Relaxed structures: C2/c GdNbO4(110) on P42/mnm SnO2(100)

2 cells of GdNbO4(110) on 4 of SnO2(100), with [1-10] along [001]; the film is strained by +1.1% and −3.3% in the plane and +1.1% along its normal. The learned potential PET-MAD placed the film on the substrate, for up to three pairs of terminations. DFT then relaxed up to 6 Å on each side of the interface, with the rest of the substrate held and the rest of the film rigid, and the same atoms of each slab alone.

The strained slab of C2/c GdNbO4(110) alone (16 Gd, 16 Nb and 64 O atoms), relaxed in r2SCAN+rVV10:
96
Lattice="-6.4097 0 0 -3.2048 -9.5039 0 0 0 32" pbc="T T F"
O -3.895 -8.786 6.763
O -2.292 -4.034 6.763
Gd -5.069 -6.8 7.209
Gd -3.467 -2.048 7.209
O -7.322 -6.853 7.414
O -5.72 -2.101 7.414
O -7.577 -9.482 7.734
O -5.974 -4.73 7.734
Nb -8.111 -5.221 8.032
Nb -6.509 -0.469 8.032
O -3.404 -5.996 8.405
O -1.801 -1.244 8.405
O -5.372 -7.807 9.054
O -3.769 -3.055 9.054
Nb -7.154 -8.411 9.26
Nb -5.552 -3.659 9.26
O -9.282 -8.98 9.655
O -7.679 -4.228 9.655
O -7.865 -6.876 10.146
O -6.263 -2.124 10.146
Gd -3.763 -6.939 10.529
O -5.179 -5.004 10.484
Gd -2.161 -2.187 10.529
O -3.577 -0.252 10.484
O -5.62 -7.447 11.823
Gd -7.016 -5.508 11.8
O -4.017 -2.695 11.823
Gd -5.414 -0.756 11.8
O -2.944 -5.629 12.257
O -1.341 -0.877 12.257
O -3.146 -8.225 12.569
O -1.543 -3.473 12.569
Nb -5.334 -8.797 13.047
Nb -3.732 -4.045 13.047
O -7.038 -9.446 13.319
O -5.436 -4.694 13.319
O -7.369 -6.531 13.839
O -5.767 -1.779 13.839
Nb -2.663 -7.172 14.112
Nb -1.061 -2.42 14.112
O -4.857 -7.747 14.593
O -3.255 -2.995 14.593
O -3.454 -5.593 14.911
O -1.852 -0.841 14.911
O -8.773 -8.533 15.342
O -7.17 -3.781 15.342
Gd -5.798 -5.726 15.36
Gd -4.196 -0.974 15.36
Gd -4.216 -9.047 16.637
O -7.653 -6.246 16.649
Gd -2.613 -4.295 16.637
O -6.051 -1.494 16.649
O -6.56 -9.184 17.095
O -4.957 -4.432 17.095
O -5.159 -7.028 17.406
O -3.557 -2.276 17.406
Nb -7.348 -7.6 17.885
Nb -5.746 -2.848 17.885
O -9.052 -8.249 18.156
O -7.449 -3.497 18.156
O -2.974 -5.334 18.677
O -1.371 -0.582 18.677
Nb -4.677 -5.975 18.95
Nb -3.075 -1.223 18.95
O -6.871 -6.55 19.431
O -5.268 -1.798 19.431
O -7.07 -9.148 19.748
O -5.468 -4.396 19.748
Gd -9.403 -9.261 20.167
O -4.411 -7.346 20.157
Gd -7.801 -4.508 20.167
O -2.809 -2.594 20.157
Gd -6.259 -7.838 21.433
Gd -4.657 -3.087 21.433
O -3.217 -5.013 21.46
O -1.615 -0.261 21.46
O -8.553 -7.897 21.786
O -6.951 -3.145 21.786
O -7.139 -5.806 22.307
O -5.537 -1.054 22.307
Nb -2.874 -6.371 22.665
Nb -1.271 -1.619 22.665
O -4.639 -7.002 22.886
O -3.037 -2.25 22.886
O -6.614 -8.8 23.538
O -5.012 -4.048 23.538
Nb -6.695 -4.848 23.942
Nb -5.093 -0.096 23.942
O -2.46 -5.337 24.215
O -0.857 -0.585 24.215
O -2.699 -7.998 24.581
O -1.097 -3.246 24.581
Gd -4.931 -8.024 24.693
Gd -3.329 -3.272 24.693
O -6.084 -6.064 25.179
O -4.482 -1.312 25.179
